Hexagonal Mg4As2Se from first principles

The formula and the starting structure were drawn at random, so another structure may well be more stable.

GPAW relaxed the cell in PBEsol, with GPAW's PBE PAW data sets, plane waves to 550 eV, Gaussian smearing of 0.02 eV. That geometry also served for the hybrid HSE06+D3(BJ)-ATM (our DFT code). A copy was also relaxed with PBEsol+SOC (VASP).

Computing times, on virtual CPUs of a shared Intel Xeon (Granite Rapids) server
Method | k-points | One run
PBEsol (GPAW) | 7×7×2 | 2.2 min on 2 CPUs
PBEsol+SOC (VASP) | 7×7×2 | not given
r2SCAN (VASP) | 7×7×2 | not given
HSE06+D3(BJ)-ATM (our DFT code) | 4×4×1 | not given
One run is the wall time to compute the 7-atom cell from scratch, at fixed geometry with those k-points, plus any analysis of its bands, orbitals and charges, which differs between methods.

A machine-learned potential finds that this structure, once disturbed, distorts and gains at least 105 meV per atom. The HSE06+D3(BJ)-ATM k-mesh misses a band edge, which was reached by a step of 0.10 eV along the PBEsol bands.

The crystal is hexagonal (P-6m2). Its primitive cell in extended XYZ format, in Å:
7
Lattice="4.5013 0 0 -2.2507 3.8983 0 0 0 10.8007" pbc="T T T"
Mg 2.251 1.299 2.713
Mg 2.251 1.299 8.087
Mg 0 2.599 5.4
Mg 0 2.599 0
As 0 2.599 2.452
As 0 2.599 8.348
Se 2.251 1.299 5.4

Property | PBEsol | HSE06+D3(BJ)-ATM | PBEsol+SOC
Band gap (eV) | 0.55 | 1.31 | 0.46
Formation energy (eV/atom) | −0.577 | n/a | −0.578
Volume per atom (Å³) | 27.07 | n/a | 27.09
Harmonic-mean electron mass (m_e) | 0.113 | n/a | 0.110
Harmonic-mean hole mass (m_e) | 0.48 | n/a | 0.46
Highest TO phonon at Γ (cm⁻¹) | 427 | n/a | n/a

In PBEsol the gap is indirect; the valence edge is mainly As p. r2SCAN in the program VASP disagrees on the formation energy, giving −0.776 eV/atom.

At 0 K, PBEsol finds it unstable against strain.